Relaxed crystal structures

InSb2Se4 (R-3m), relaxed in r2SCAN+rVV10:
{"group": "R-3m", "cell": {"a": 4.066, "c": 38.623}, "sites": [["In", "3a", 0, 0, 0], ["Sb", "6c", 0, 0, 0.4256], ["Se", "6c", 0, 0, 0.1316], ["Se", "6c", 0, 0, 0.2901]]}

InAs2Te4 (R-3m), relaxed in r2SCAN+rVV10:
{"group": "R-3m", "cell": {"a": 4.139, "c": 40.254}, "sites": [["In", "3a", 0, 0, 0], ["As", "6c", 0, 0, 0.4256], ["Te", "6c", 0, 0, 0.1305], ["Te", "6c", 0, 0, 0.2871]]}

NaSb2Te4 (R-3m), relaxed in r2SCAN+rVV10:
{"group": "R-3m", "cell": {"a": 4.215, "c": 43.221}, "sites": [["Na", "3a", 0, 0, 0], ["Sb", "6c", 0, 0, 0.4245], ["Te", "6c", 0, 0, 0.1317], ["Te", "6c", 0, 0, 0.2858]]}

GaSb2Te4 (R-3m), relaxed in r2SCAN+rVV10:
{"group": "R-3m", "cell": {"a": 4.218, "c": 41.302}, "sites": [["Ga", "3a", 0, 0, 0], ["Sb", "6c", 0, 0, 0.4218], ["Te", "6c", 0, 0, 0.1306], ["Te", "6c", 0, 0, 0.2933]]}

Sb2Te3 (R-3m), relaxed in LDA:
{"group": "R-3m", "cell": {"a": 4.245, "c": 29.536}, "sites": [["Sb", "6c", 0, 0, 0.3991], ["Te", "3a", 0, 0, 0], ["Te", "6c", 0, 0, 0.7899]]}
